Relaxed point defects in Ge2SnPbK4 (I-4)

Each is one defect in a periodic cell, named by the atoms that it adds and removes. Nearby atoms may have rearranged, and its site needn't be the most stable one. Unless it was free, the lattice is the bulk crystal's, which may come from another functional.

K in place of one Pb atom (Ge16K33Pb7Sn8, charge -1), relaxed in r2SCAN+rVV10:
64
Lattice="-11.0147 0 0 0 -11.0147 0 0 0 17.9865" pbc="T T T"
K -9.779 -6.99 0.09
K -1.191 -4.08 0.078
Ge -0.665 -9.907 0.958
Ge -10.349 -1.135 0.951
Sn -6.219 -6.771 1.131
Sn -4.727 -4.238 1.066
K -2.573 -7.041 2.172
K -8.444 -4.03 2.176
K -8.434 -9.471 2.272
K -2.591 -1.549 2.271
Pb -4.824 -9.649 3.353
Pb -6.205 -1.38 3.367
Ge -10.369 -6.661 3.601
Ge -0.724 -4.452 3.591
K -1.189 -9.571 4.404
K -9.843 -1.5 4.378
K -7.021 -6.704 4.602
K -4.06 -4.36 4.574
Ge -9.908 -4.844 5.331
Ge -1.102 -6.203 5.451
Pb -6.891 -10.296 5.58
Pb -4.147 -0.717 5.596
K -4.008 -8.083 6.678
K -7.031 -2.906 6.664
K -1.543 -2.962 6.798
K -9.54 -8.096 6.876
Sn -9.703 -0.743 7.938
Sn -1.284 -10.374 8.021
Ge -6.692 -6.197 8.073
Ge -4.515 -4.805 8.104
K -9.608 -4.413 8.58
K -1.585 -6.764 8.909
K -6.714 -9.505 9.088
K -4.259 -1.5 9.11
Ge -4.927 -6.591 9.907
Ge -6.347 -4.413 9.898
Sn -10.326 -9.785 10.139
Sn -0.676 -1.412 10.061
K -7.859 -1.348 11.031
K -2.955 -9.535 11.195
K -3.021 -4.015 11.303
K -8.073 -7.144 11.356
K -10.175 -3.819 12.029
Pb -0.663 -6.906 12.292
Ge -6.215 -9.886 12.622
Ge -4.823 -1.088 12.61
K -4.19 -7.065 13.413
K -6.427 -4.131 13.504
K -9.577 -9.746 13.689
K -1.536 -0.955 13.674
Ge -6.722 -0.739 14.318
Ge -4.522 -10.374 14.474
Pb -9.564 -6.118 14.547
Pb -1.4 -4.735 14.527
K -1.383 -8.291 15.681
K -7.03 -8.357 15.834
K -9.506 -2.625 15.801
K -3.92 -2.573 15.829
Sn -4.111 -6.166 16.889
Sn -6.747 -4.799 16.967
Ge -9.914 -10.363 17.13
Ge -1.118 -0.669 17.14
K -3.999 -9.723 17.841
K -6.943 -1.202 17.837

K in place of one Pb atom (Ge16K33Pb7Sn8, charge +2, atomic moments summing to 0.4 μB), relaxed in r2SCAN+rVV10:
64
Lattice="-11.0147 0 0 0 -11.0147 0 0 0 17.9865" pbc="T T T"
K -9.74 -7 0.213
K -1.146 -4.017 0.163
Ge -0.673 -9.897 0.91
Ge -10.314 -1.081 0.919
Sn -6.05 -6.798 1.025
Sn -4.732 -4.198 1.024
K -2.495 -7.013 2.167
K -8.398 -3.953 2.177
K -8.408 -9.501 2.285
K -2.545 -1.508 2.304
Pb -6.135 -1.336 3.313
Pb -4.785 -9.588 3.395
Ge -10.313 -6.629 3.591
Ge -0.681 -4.417 3.587
K -1.157 -9.534 4.407
K -9.82 -1.455 4.381
K -6.97 -6.69 4.594
K -4.015 -4.332 4.568
Ge -9.835 -4.79 5.292
Pb -6.888 -10.313 5.546
Ge -1.012 -6.16 5.465
Pb -4.119 -0.683 5.593
K -6.985 -2.893 6.603
K -3.987 -8.07 6.675
K -9.508 -8.111 6.823
K -1.528 -2.942 6.783
Sn -1.298 -10.419 8.035
Sn -9.698 -0.749 7.964
Ge -6.693 -6.236 8.096
Ge -4.554 -4.811 8.137
K -9.554 -4.385 8.497
K -1.571 -6.794 8.92
K -6.676 -9.545 9.017
K -4.289 -1.497 9.078
Ge -4.921 -6.637 9.912
Ge -6.381 -4.472 9.957
Sn -10.291 -9.81 10.114
Sn -0.662 -1.4 10.129
K -7.81 -1.365 10.972
K -2.987 -9.563 11.156
K -8.08 -7.236 11.324
K -3.139 -3.983 11.262
K -10.128 -3.836 12.026
Pb -0.805 -6.899 12.462
Ge -6.222 -9.928 12.595
Ge -4.819 -1.107 12.614
K -4.363 -7.119 13.318
K -6.372 -4.109 13.52
K -9.581 -9.839 13.642
K -1.598 -0.996 13.695
Ge -6.734 -0.77 14.3
Ge -4.553 -10.376 14.479
Pb -1.571 -4.792 14.58
Pb -9.838 -6.112 14.722
K -1.58 -8.519 15.766
K -7.068 -8.417 15.822
K -9.46 -2.552 15.87
K -3.987 -2.455 15.923
Sn -4.15 -6.136 16.771
Sn -6.773 -4.77 16.955
Ge -9.908 -10.309 17.089
Ge -1.084 -0.679 17.101
K -6.948 -1.137 17.829
K -4.025 -9.801 17.916

K in place of one Sn atom (Ge16K33Pb8Sn7, charge +1, atomic moments summing to 0.9 μB), relaxed in r2SCAN+rVV10:
64
Lattice="-11.0147 0 0 0 -11.0147 0 0 0 17.9865" pbc="T T T"
K -1.207 -4.038 0.1
K -9.802 -6.971 0.162
Ge -0.712 -9.938 0.911
Ge -10.363 -1.139 0.905
Sn -4.783 -4.194 1.046
Sn -6.189 -6.774 1.094
K -2.555 -7.016 2.18
K -8.433 -3.987 2.191
K -8.414 -9.47 2.297
K -2.571 -1.522 2.291
Pb -4.78 -9.629 3.375
Pb -6.157 -1.357 3.356
Ge -10.314 -6.609 3.587
Ge -0.664 -4.394 3.556
K -1.151 -9.542 4.401
K -9.81 -1.471 4.358
K -6.945 -6.635 4.622
K -4.013 -4.29 4.552
Ge -1.096 -6.162 5.372
Ge -9.905 -4.809 5.371
Pb -6.879 -10.289 5.543
Pb -4.098 -0.653 5.646
K -3.946 -8.044 6.608
K -9.509 -8.068 6.677
K -7.067 -2.888 6.662
K -1.505 -2.918 6.728
Sn -1.336 -10.24 8.011
Ge -4.551 -4.898 7.972
Sn -9.77 -0.67 7.957
Ge -6.749 -6.269 8.18
K -1.583 -6.538 8.781
K -9.587 -4.287 8.793
K -6.414 -9.63 8.974
K -4.246 -1.586 9.096
Ge -4.835 -6.609 9.868
Ge -6.212 -4.396 9.857
Sn -0.718 -1.321 10.023
K -10.036 -9.332 10.498
K -8.049 -1.706 11.114
K -3.105 -9.497 11.165
K -2.972 -4.023 11.264
K -7.836 -6.819 11.488
Pb -0.702 -6.967 12.333
Pb -10.346 -4.205 12.314
Ge -6.406 -9.945 12.545
Ge -4.927 -1.084 12.55
K -4.333 -6.998 13.403
K -6.647 -4.011 13.461
K -1.591 -1.236 13.517
K -9.601 -9.945 13.983
Ge -4.558 -10.29 14.333
Ge -6.692 -0.714 14.386
Pb -1.398 -4.881 14.515
Pb -9.658 -6.24 14.598
K -1.555 -8.44 15.721
K -9.512 -2.613 15.682
K -4.013 -2.534 15.833
K -7.009 -8.412 15.879
Sn -4.22 -6.218 16.933
Sn -6.805 -4.784 16.952
Ge -1.05 -0.647 17.001
Ge -9.858 -10.317 17.197
K -4.046 -9.811 17.88
K -7 -1.209 17.872

K in place of one Sn atom (Ge16K33Pb8Sn7, charge -1), relaxed in r2SCAN+rVV10:
64
Lattice="-11.0147 0 0 0 -11.0147 0 0 0 17.9865" pbc="T T T"
K -9.814 -7.008 0.144
K -1.212 -4.064 0.101
Ge -0.74 -9.952 0.896
Ge -10.396 -1.152 0.906
Sn -6.226 -6.792 1.076
Sn -4.798 -4.222 1.066
K -2.578 -7.037 2.199
K -8.439 -3.975 2.205
K -8.434 -9.524 2.292
K -2.596 -1.534 2.304
Pb -6.232 -1.334 3.313
Pb -4.745 -9.654 3.37
Ge -0.661 -4.407 3.531
Ge -10.335 -6.648 3.557
K -1.151 -9.579 4.428
K -9.82 -1.481 4.429
K -6.943 -6.668 4.634
K -4.003 -4.224 4.599
Ge -1.117 -6.17 5.342
Ge -9.911 -4.85 5.348
Pb -6.841 -10.301 5.547
Pb -4.018 -0.61 5.661
K -9.543 -8.135 6.706
K -3.894 -8.087 6.674
K -7.061 -2.833 6.677
K -1.389 -2.812 6.813
Sn -1.338 -10.283 7.985
Ge -4.545 -4.887 7.979
Sn -9.663 -0.641 7.982
Ge -6.748 -6.251 8.177
K -1.547 -6.497 8.789
K -9.594 -4.213 8.775
K -6.447 -9.648 8.982
K -4.161 -1.568 9.086
Ge -4.837 -6.594 9.876
Ge -6.215 -4.374 9.853
Sn -0.66 -1.339 10.128
K -10.117 -9.315 10.441
K -3.034 -9.523 11.126
K -8.057 -1.625 11.096
K -2.958 -4.003 11.256
K -7.876 -6.818 11.452
Pb -10.38 -4.153 12.286
Pb -0.704 -6.976 12.36
Ge -6.355 -9.913 12.587
Ge -4.915 -1.067 12.576
K -4.307 -7.008 13.388
K -6.684 -3.985 13.42
K -1.587 -1.201 13.529
K -9.614 -9.964 13.907
Ge -4.516 -10.303 14.374
Ge -6.69 -0.693 14.402
Pb -1.383 -4.856 14.512
Pb -9.649 -6.233 14.59
K -9.54 -2.602 15.641
K -1.552 -8.452 15.695
K -4.013 -2.552 15.823
K -7.031 -8.424 15.851
Sn -4.233 -6.242 16.936
Sn -6.803 -4.782 16.94
Ge -1.114 -0.682 17.021
Ge -9.909 -10.361 17.156
K -7.04 -1.228 17.844
K -4.083 -9.822 17.878

K in place of one Sn atom (Ge16K33Pb8Sn7, charge -3), relaxed in r2SCAN+rVV10:
64
Lattice="-11.0147 0 0 0 -11.0147 0 0 0 17.9865" pbc="T T T"
K -9.8 -7.023 0.119
K -1.256 -4.036 0.08
Ge -0.759 -9.945 0.888
Ge -10.423 -1.148 0.922
Sn -4.817 -4.148 1.039
Sn -6.239 -6.857 1.056
K -2.602 -7.008 2.182
K -8.428 -4.005 2.189
K -8.431 -9.552 2.263
K -2.647 -1.512 2.277
Pb -6.234 -1.36 3.315
Pb -4.741 -9.623 3.393
Ge -0.646 -4.417 3.544
Ge -10.336 -6.666 3.567
K -1.151 -9.578 4.407
K -9.818 -1.501 4.433
K -6.95 -6.686 4.602
K -4.02 -4.248 4.577
Ge -1.118 -6.184 5.345
Ge -9.895 -4.872 5.358
Pb -6.841 -10.319 5.539
Pb -3.985 -0.589 5.694
K -3.912 -8.079 6.666
K -7.055 -2.831 6.675
K -9.545 -8.15 6.757
K -1.392 -2.82 6.802
Sn -1.37 -10.29 7.948
Ge -4.521 -4.885 7.984
Sn -9.667 -0.63 7.982
Ge -6.752 -6.241 8.147
K -1.551 -6.517 8.779
K -9.625 -4.203 8.847
K -6.478 -9.639 8.983
K -4.19 -1.571 9.107
Ge -6.209 -4.372 9.836
Ge -4.855 -6.594 9.864
Sn -0.742 -1.396 10.045
K -10.216 -9.416 10.53
K -3.04 -9.542 11.15
K -8.059 -1.561 11.133
K -2.883 -4.044 11.263
K -7.9 -6.804 11.416
Pb -0.694 -7.042 12.355
Pb -10.234 -3.986 12.428
Ge -6.332 -9.88 12.583
Ge -4.9 -1.045 12.595
K -4.278 -6.987 13.387
K -6.724 -3.911 13.426
K -1.514 -1.196 13.548
K -9.609 -10.014 13.933
Ge -4.412 -10.231 14.308
Ge -6.644 -0.623 14.429
Pb -9.597 -6.267 14.544
Pb -1.336 -4.899 14.47
K -1.548 -8.451 15.671
K -9.532 -2.592 15.702
K -7.006 -8.438 15.834
K -4.022 -2.558 15.791
Sn -6.835 -4.805 16.944
Sn -4.237 -6.219 16.955
Ge -1.174 -0.695 17.055
Ge -9.929 -10.373 17.163
K -7.033 -1.211 17.837
K -4.105 -9.842 17.857

K in place of one Sn atom (Ge16K33Pb8Sn7, charge +2, atomic moments summing to 0.4 μB), relaxed in r2SCAN+rVV10:
64
Lattice="-11.0147 0 0 0 -11.0147 0 0 0 17.9865" pbc="T T T"
K -1.206 -4.038 0.095
K -9.806 -6.962 0.151
Ge -0.698 -9.933 0.919
Ge -10.339 -1.132 0.919
Sn -6.179 -6.777 1.103
Sn -4.788 -4.187 1.053
K -2.547 -7.001 2.166
K -8.434 -3.998 2.186
K -8.413 -9.444 2.302
K -2.526 -1.529 2.285
Pb -4.76 -9.612 3.408
Pb -6.051 -1.346 3.38
Ge -10.308 -6.596 3.587
Ge -0.667 -4.395 3.563
K -9.805 -1.48 4.318
K -1.131 -9.52 4.352
K -4.009 -4.33 4.539
K -6.941 -6.616 4.613
Ge -1.083 -6.174 5.379
Ge -9.906 -4.797 5.378
Pb -6.857 -10.298 5.57
Pb -4.079 -0.657 5.751
K -3.96 -7.992 6.602
K -9.477 -8.027 6.662
K -1.55 -3.004 6.724
K -7.076 -2.907 6.664
Sn -1.411 -10.292 7.933
Sn -9.859 -0.62 7.852
Ge -4.551 -4.885 7.969
Ge -6.744 -6.268 8.168
K -1.593 -6.532 8.781
K -9.585 -4.293 8.799
K -6.386 -9.611 8.986
K -4.311 -1.605 9.155
Ge -4.834 -6.604 9.862
Ge -6.218 -4.402 9.852
Sn -0.798 -1.302 9.965
K -9.998 -9.362 10.521
K -8.052 -1.73 11.111
K -3.136 -9.489 11.184
K -2.991 -4.034 11.281
K -7.822 -6.811 11.494
Pb -0.697 -6.98 12.315
Pb -10.345 -4.212 12.307
Ge -6.425 -9.957 12.535
Ge -4.935 -1.093 12.552
K -4.342 -6.996 13.412
K -6.641 -4.02 13.471
K -1.597 -1.236 13.531
K -9.591 -9.933 14.016
Ge -4.575 -10.291 14.326
Ge -6.701 -0.724 14.381
Pb -1.408 -4.897 14.5
Pb -9.653 -6.231 14.584
K -1.557 -8.44 15.727
K -9.507 -2.618 15.682
K -4.014 -2.533 15.838
K -7.003 -8.411 15.885
Sn -4.217 -6.206 16.939
Sn -6.81 -4.794 16.959
Ge -1.024 -0.647 17.012
Ge -9.843 -10.306 17.21
K -4.037 -9.808 17.887
K -6.988 -1.206 17.868

K in place of one Sn atom (Ge16K33Pb8Sn7, charge -2, atomic moments summing to 0.5 μB), relaxed in r2SCAN+rVV10:
64
Lattice="-11.0147 0 0 0 -11.0147 0 0 0 17.9865" pbc="T T T"
K -9.824 -7.003 0.135
K -1.217 -4.044 0.124
Ge -0.735 -9.939 0.899
Ge -10.388 -1.138 0.912
Sn -6.233 -6.79 1.073
Sn -4.801 -4.218 1.068
K -2.588 -7.047 2.199
K -8.44 -3.972 2.205
K -8.434 -9.525 2.296
K -2.596 -1.532 2.312
Pb -6.254 -1.324 3.299
Pb -4.729 -9.674 3.401
Ge -10.34 -6.658 3.524
Ge -0.67 -4.42 3.512
K -1.124 -9.578 4.419
K -9.844 -1.499 4.442
K -6.972 -6.705 4.627
K -4.02 -4.246 4.608
Ge -1.108 -6.192 5.32
Ge -9.915 -4.865 5.323
Pb -6.831 -10.333 5.574
Pb -3.975 -0.622 5.697
K -3.899 -8.076 6.695
K -7.051 -2.845 6.69
K -9.55 -8.136 6.792
K -1.439 -2.918 6.82
Sn -1.415 -10.409 7.905
Ge -4.405 -4.811 8.011
Sn -9.726 -0.714 7.956
Ge -6.636 -6.178 8.076
K -1.488 -6.536 8.793
K -9.566 -4.322 8.788
K -6.58 -9.544 9.001
K -4.207 -1.531 9.113
Ge -4.806 -6.573 9.84
Ge -6.174 -4.352 9.813
Sn -0.694 -1.403 10.088
K -10.286 -9.329 10.41
K -3.053 -9.524 11.108
K -8.079 -1.584 11.085
K -2.942 -4.02 11.26
K -7.914 -6.783 11.363
Pb -10.39 -4.109 12.348
Pb -0.71 -6.918 12.392
Ge -6.296 -9.91 12.596
Ge -4.885 -1.084 12.611
K -4.303 -6.996 13.368
K -6.7 -3.976 13.389
K -1.546 -1.199 13.535
K -9.558 -9.895 13.871
Ge -4.464 -10.319 14.402
Ge -6.663 -0.676 14.421
Pb -9.644 -6.211 14.608
Pb -1.384 -4.822 14.602
K -1.557 -8.457 15.688
K -9.541 -2.58 15.655
K -7.008 -8.411 15.845
K -3.998 -2.555 15.826
Sn -4.231 -6.237 16.935
Sn -6.801 -4.778 16.936
Ge -1.129 -0.683 17.043
Ge -9.922 -10.357 17.143
K -7.039 -1.224 17.838
K -4.08 -9.822 17.891

K in place of one Ge atom (Ge15K33Pb8Sn8, charge +1, atomic moments summing to 0.9 μB), relaxed in r2SCAN+rVV10:
64
Lattice="-11.0147 0 0 0 -11.0147 0 0 0 17.9865" pbc="T T T"
K -1.312 -3.952 0.19
Ge -10.329 -1.064 0.906
Ge -0.543 -9.771 0.995
Sn -6.44 -6.721 1.125
Sn -4.883 -4.218 1.114
K -8.049 -9.822 1.936
K -2.787 -6.976 2.249
K -8.452 -3.799 2.155
K -2.579 -1.462 2.322
K -9.952 -7.305 3.042
Pb -4.798 -9.63 3.438
Pb -6.146 -1.385 3.386
Ge -0.642 -4.436 3.609
K -9.85 -1.495 4.427
K -1.324 -9.707 4.599
K -3.927 -4.208 4.639
K -6.731 -6.543 4.775
Ge -1.073 -6.215 5.363
Ge -9.893 -4.885 5.358
Pb -7.039 -10.232 5.481
Pb -4.288 -0.623 5.742
K -7.073 -2.917 6.71
K -3.959 -8.069 6.762
K -1.521 -2.926 6.892
K -9.488 -8.065 7.027
Sn -1.32 -10.287 8.048
Sn -9.756 -0.713 7.984
Ge -6.627 -6.201 8.143
Ge -4.437 -4.827 8.06
K -1.49 -6.673 8.841
K -9.532 -4.295 8.856
K -6.673 -9.605 9.077
K -4.287 -1.505 9.215
Ge -4.805 -6.593 9.907
Ge -6.193 -4.392 9.905
Sn -10.312 -9.737 10.127
Sn -0.711 -1.301 10.125
K -2.957 -9.487 11.202
K -8.05 -7.077 11.212
K -8.068 -1.5 11.184
K -2.942 -3.994 11.317
Pb -0.715 -6.864 12.309
Pb -10.402 -4.089 12.302
Ge -6.167 -9.928 12.595
Ge -4.796 -1.121 12.639
K -6.708 -4.018 13.35
K -4.356 -6.969 13.397
K -9.521 -9.836 13.59
K -1.478 -1.146 13.633
Pb -9.54 -6.227 14.349
Ge -4.417 -10.345 14.442
Ge -6.622 -0.691 14.393
Pb -1.295 -4.848 14.653
K -1.596 -8.434 15.624
K -9.537 -2.576 15.674
K -6.993 -8.456 15.77
K -3.985 -2.606 15.794
Sn -6.838 -4.752 16.923
Sn -4.338 -6.273 17.023
Ge -9.895 -10.321 17.058
Ge -1.135 -0.534 17.182
K -9.859 -6.889 17.595
K -6.92 -1.27 17.727
K -4.019 -9.789 17.91

K in place of one Ge atom (Ge15K33Pb8Sn8, charge +3), relaxed in r2SCAN+rVV10:
64
Lattice="-11.0147 0 0 0 -11.0147 0 0 0 17.9865" pbc="T T T"
K -9.811 -6.905 0.149
Ge -0.7 -9.991 0.821
Sn -6.176 -6.806 1.027
Sn -4.817 -4.194 0.994
K -9.925 -1.852 1.427
K -2.64 -6.924 2.216
K -2.89 -1.487 2.233
K -8.414 -9.253 2.342
K -8.022 -4.345 2.594
Pb -4.896 -9.62 3.336
Pb -6.463 -1.267 3.294
Ge -0.536 -4.263 3.472
Ge -10.336 -6.59 3.59
K -1.295 -9.453 4.394
K -4.03 -4.29 4.56
K -6.909 -6.742 4.785
K -9.901 -1.41 4.97
Ge -1.154 -6.027 5.277
Ge -9.907 -4.817 5.4
Pb -4.27 -0.741 5.514
Pb -6.926 -10.249 5.6
K -3.99 -8.129 6.718
K -6.988 -2.932 6.751
K -9.546 -8.059 6.861
K -1.601 -2.968 6.893
Sn -1.199 -10.395 7.891
Ge -4.421 -4.856 8.031
Ge -6.621 -6.209 8.111
Sn -9.586 -0.722 8.206
K -1.485 -6.689 8.787
K -9.503 -4.321 8.837
K -6.725 -9.541 9.14
K -4.318 -1.472 9.111
Ge -4.785 -6.64 9.854
Ge -6.158 -4.434 9.903
Sn -10.402 -9.684 10.14
Sn -0.701 -1.324 10.116
K -2.945 -9.52 11.115
K -2.957 -3.971 11.238
K -7.979 -1.565 11.223
K -8.033 -7.052 11.255
Pb -0.663 -6.857 12.264
Pb -10.269 -4.193 12.273
Ge -6.127 -9.917 12.594
Ge -4.771 -1.103 12.622
K -4.339 -7 13.243
K -6.604 -4.099 13.402
K -9.495 -9.847 13.541
K -1.47 -1.149 13.546
Ge -6.599 -0.692 14.374
Ge -4.402 -10.344 14.468
Pb -1.324 -4.744 14.516
Pb -9.689 -6.28 14.636
K -9.412 -2.553 15.428
K -1.718 -8.287 15.502
K -3.988 -2.594 15.708
K -7.041 -8.427 15.77
Sn -4.403 -6.114 16.762
Ge -9.986 -10.302 17.037
Sn -6.992 -4.702 17.048
Ge -1.156 -0.577 17.007
K -6.666 -1.113 17.709
K -4.065 -9.628 17.849
K -1.421 -4.227 17.947

K in place of one Ge atom (Ge15K33Pb8Sn8, charge -1, atomic moments summing to 0.9 μB), relaxed in r2SCAN+rVV10:
64
Lattice="-11.0147 0 0 0 -11.0147 0 0 0 17.9865" pbc="T T T"
K -1.289 -3.985 0.212
Ge -0.556 -9.803 0.924
Ge -10.35 -1.078 0.853
Sn -6.39 -6.745 1.085
Sn -4.868 -4.215 1.072
K -8.111 -9.816 1.999
K -8.497 -3.846 2.161
K -2.742 -6.943 2.273
K -2.56 -1.494 2.355
K -10.089 -7.268 3.075
Pb -6.153 -1.386 3.404
Pb -4.782 -9.639 3.456
Ge -0.68 -4.364 3.547
K -9.888 -1.479 4.411
K -1.266 -9.733 4.594
K -6.819 -6.576 4.733
K -3.895 -4.21 4.651
Pb -7.074 -10.214 5.442
Ge -9.924 -4.864 5.381
Ge -1.062 -6.125 5.483
Pb -4.19 -0.683 5.702
K -3.934 -8.054 6.7
K -7.098 -2.923 6.668
K -1.484 -2.898 6.8
K -9.533 -8.063 6.958
Sn -9.753 -0.715 8.011
Sn -1.318 -10.301 8.063
Ge -6.644 -6.209 8.144
Ge -4.452 -4.838 8.074
K -1.503 -6.68 8.839
K -9.582 -4.312 8.797
K -6.691 -9.607 9.008
K -4.282 -1.521 9.151
Ge -4.822 -6.604 9.915
Ge -6.222 -4.403 9.91
Sn -0.715 -1.318 10.134
Sn -10.32 -9.74 10.153
K -2.961 -9.506 11.181
K -8.072 -7.083 11.204
K -8.074 -1.525 11.164
K -2.945 -3.999 11.291
Pb -0.729 -6.878 12.31
Pb -10.387 -4.118 12.282
Ge -6.177 -9.943 12.579
Ge -4.799 -1.134 12.623
K -4.351 -6.981 13.393
K -6.715 -4.035 13.358
K -9.52 -9.846 13.589
K -1.471 -1.156 13.626
Ge -4.415 -10.351 14.42
Pb -9.559 -6.243 14.369
Ge -6.616 -0.701 14.389
Pb -1.301 -4.839 14.637
K -1.576 -8.43 15.654
K -9.545 -2.61 15.688
K -6.988 -8.458 15.783
K -3.969 -2.599 15.807
Sn -6.824 -4.773 16.896
Ge -9.905 -10.337 17.005
Sn -4.287 -6.254 16.975
Ge -1.155 -0.577 17.121
K -9.836 -6.904 17.659
K -6.936 -1.282 17.769
K -4.007 -9.785 17.944

K in place of one Ge atom (Ge15K33Pb8Sn8, charge +2, atomic moments summing to 0.4 μB), relaxed in r2SCAN+rVV10:
64
Lattice="-11.0147 0 0 0 -11.0147 0 0 0 17.9865" pbc="T T T"
K -9.821 -6.954 0.121
Ge -0.687 -9.946 0.896
Sn -6.18 -6.801 1.034
Sn -4.799 -4.201 1.004
K -9.979 -1.794 1.493
K -2.606 -6.939 2.181
K -2.86 -1.479 2.228
K -8.432 -9.26 2.337
K -8.048 -4.329 2.571
Pb -4.911 -9.618 3.331
Pb -6.452 -1.277 3.309
Ge -0.541 -4.274 3.478
Ge -10.322 -6.584 3.602
K -1.29 -9.456 4.352
K -4.024 -4.284 4.546
K -6.914 -6.734 4.769
K -9.914 -1.396 4.944
Ge -1.15 -6.035 5.284
Ge -9.908 -4.809 5.412
Pb -4.261 -0.738 5.516
Pb -6.931 -10.255 5.605
K -3.984 -8.127 6.71
K -6.996 -2.935 6.745
K -9.549 -8.059 6.852
K -1.595 -2.962 6.895
Sn -1.201 -10.38 7.871
Ge -4.422 -4.858 8.027
Ge -6.628 -6.207 8.106
Sn -9.608 -0.742 8.183
K -1.482 -6.7 8.799
K -9.512 -4.319 8.866
K -6.736 -9.54 9.149
K -4.319 -1.472 9.112
Ge -4.794 -6.642 9.849
Ge -6.157 -4.43 9.894
Sn -10.386 -9.693 10.118
Sn -0.726 -1.299 10.102
K -2.942 -9.515 11.121
K -2.942 -3.982 11.235
K -7.996 -1.56 11.226
K -8.06 -7.034 11.267
Pb -0.669 -6.875 12.279
Pb -10.284 -4.173 12.301
Ge -6.148 -9.907 12.592
Ge -4.776 -1.096 12.614
K -4.323 -7.001 13.26
K -6.61 -4.098 13.416
K -9.517 -9.83 13.552
K -1.467 -1.141 13.561
Ge -4.404 -10.337 14.446
Ge -6.608 -0.685 14.366
Pb -1.374 -4.76 14.473
Pb -9.688 -6.246 14.594
K -9.431 -2.575 15.437
K -1.647 -8.302 15.561
K -3.98 -2.576 15.715
K -7.045 -8.425 15.772
Sn -4.405 -6.112 16.766
Ge -9.99 -10.41 17.033
Ge -1.063 -0.646 17.042
Sn -6.983 -4.691 17.058
K -6.7 -1.102 17.701
K -3.993 -9.636 17.84
K -1.388 -4.212 17.905

K in place of one Ge atom (Ge15K33Pb8Sn8, charge -2, atomic moments summing to 0.4 μB), relaxed in r2SCAN+rVV10:
64
Lattice="-11.0147 0 0 0 -11.0147 0 0 0 17.9865" pbc="T T T"
K -1.294 -3.98 0.225
Ge -10.351 -1.075 0.847
Ge -0.541 -9.793 0.918
Sn -4.849 -4.198 1.045
Sn -6.387 -6.763 1.072
K -8.116 -9.814 2
K -8.487 -3.863 2.182
K -2.749 -6.932 2.28
K -2.569 -1.499 2.346
K -10.095 -7.242 3.119
Pb -6.157 -1.403 3.402
Pb -4.784 -9.64 3.459
Ge -0.685 -4.35 3.603
K -9.884 -1.481 4.42
K -1.268 -9.751 4.567
K -6.789 -6.562 4.722
K -3.91 -4.222 4.666
Ge -9.862 -4.796 5.368
Pb -7.072 -10.224 5.452
Ge -1.105 -6.084 5.513
Pb -4.202 -0.689 5.699
K -7.124 -2.939 6.647
K -3.901 -8.025 6.676
K -1.469 -2.936 6.81
K -9.54 -8.028 6.944
Sn -1.309 -10.318 8.046
Sn -9.743 -0.725 8.009
Ge -4.459 -4.838 8.084
Ge -6.649 -6.208 8.157
K -1.506 -6.698 8.834
K -9.602 -4.318 8.774
K -6.706 -9.604 8.995
K -4.281 -1.533 9.135
Ge -4.826 -6.606 9.923
Ge -6.236 -4.407 9.932
Sn -0.709 -1.336 10.129
Sn -10.352 -9.729 10.174
K -2.957 -9.52 11.168
K -8.079 -7.086 11.204
K -8.075 -1.519 11.153
K -2.939 -4.006 11.288
Pb -0.721 -6.892 12.306
Pb -10.39 -4.111 12.287
Ge -6.173 -9.942 12.566
Ge -4.795 -1.135 12.611
K -4.342 -6.984 13.385
K -6.718 -4.032 13.367
K -9.519 -9.85 13.589
K -1.465 -1.145 13.623
Ge -4.401 -10.343 14.399
Pb -9.558 -6.245 14.37
Ge -6.606 -0.696 14.382
Pb -1.299 -4.84 14.646
K -1.574 -8.431 15.662
K -9.549 -2.613 15.693
K -6.985 -8.464 15.785
K -3.969 -2.597 15.809
Sn -6.835 -4.775 16.903
Ge -9.901 -10.337 16.998
Sn -4.296 -6.255 16.957
Ge -1.172 -0.576 17.133
K -9.819 -6.919 17.666
K -6.928 -1.281 17.774
K -4.021 -9.793 17.952

Pb in place of one K atom (Ge16K31Pb9Sn8, charge +1), loosely relaxed in r2SCAN+rVV10:
64
Lattice="-11.0147 0 0 0 -11.0147 0 0 0 17.9865" pbc="T T T"
K -9.842 -6.978 0.093
K -1.2 -4.034 0.127
Ge -0.662 -9.903 0.832
Ge -10.285 -1.106 0.814
Sn -4.792 -4.189 1.043
Sn -6.219 -6.755 1.064
K -2.558 -7.008 2.181
K -8.444 -3.998 2.179
K -8.436 -9.475 2.27
K -2.556 -1.508 2.28
Pb -4.812 -9.625 3.374
Pb -6.173 -1.37 3.388
Ge -10.311 -6.61 3.606
Ge -0.676 -4.398 3.605
K -1.166 -9.529 4.397
K -9.808 -1.466 4.408
K -6.982 -6.676 4.603
K -4.025 -4.333 4.588
Ge -1.09 -6.191 5.402
Ge -9.903 -4.827 5.409
Pb -6.867 -10.296 5.596
Pb -4.107 -0.688 5.606
K -3.982 -8.085 6.689
K -7.016 -2.921 6.689
K -1.516 -2.943 6.804
K -9.498 -8.086 6.872
Sn -9.727 -0.717 8.049
Sn -1.292 -10.255 8.053
Ge -6.583 -6.199 8.096
Ge -4.391 -4.837 8.074
K -1.473 -6.66 8.807
K -9.509 -4.312 8.822
K -6.733 -9.588 9.127
K -4.34 -1.499 9.095
Ge -4.797 -6.609 9.907
Ge -6.172 -4.394 9.884
Sn -0.779 -1.367 10.042
Sn -10.358 -9.797 10.269
K -3.061 -9.484 11.164
K -8.016 -7.044 11.192
K -2.934 -3.997 11.298
K -8.201 -1.541 11.277
Pb -0.644 -6.994 12.254
Pb -10.304 -4.288 12.295
Ge -5.046 -0.984 12.551
Ge -6.361 -9.749 12.674
K -6.67 -4.023 13.347
K -4.35 -6.946 13.439
Pb -9.434 -9.792 13.494
K -1.353 -1.03 13.559
Ge -4.551 -10.27 14.431
Pb -9.473 -6.376 14.497
Ge -6.702 -0.639 14.471
Pb -1.26 -5.017 14.61
K -1.483 -8.55 15.585
K -9.51 -2.542 15.596
K -3.939 -2.573 15.79
K -7.037 -8.443 15.938
Sn -4.197 -6.228 16.947
Sn -6.775 -4.769 16.892
Ge -9.921 -10.351 16.964
Ge -1.125 -0.7 17.07
K -4.019 -9.785 17.879
K -6.97 -1.209 17.888
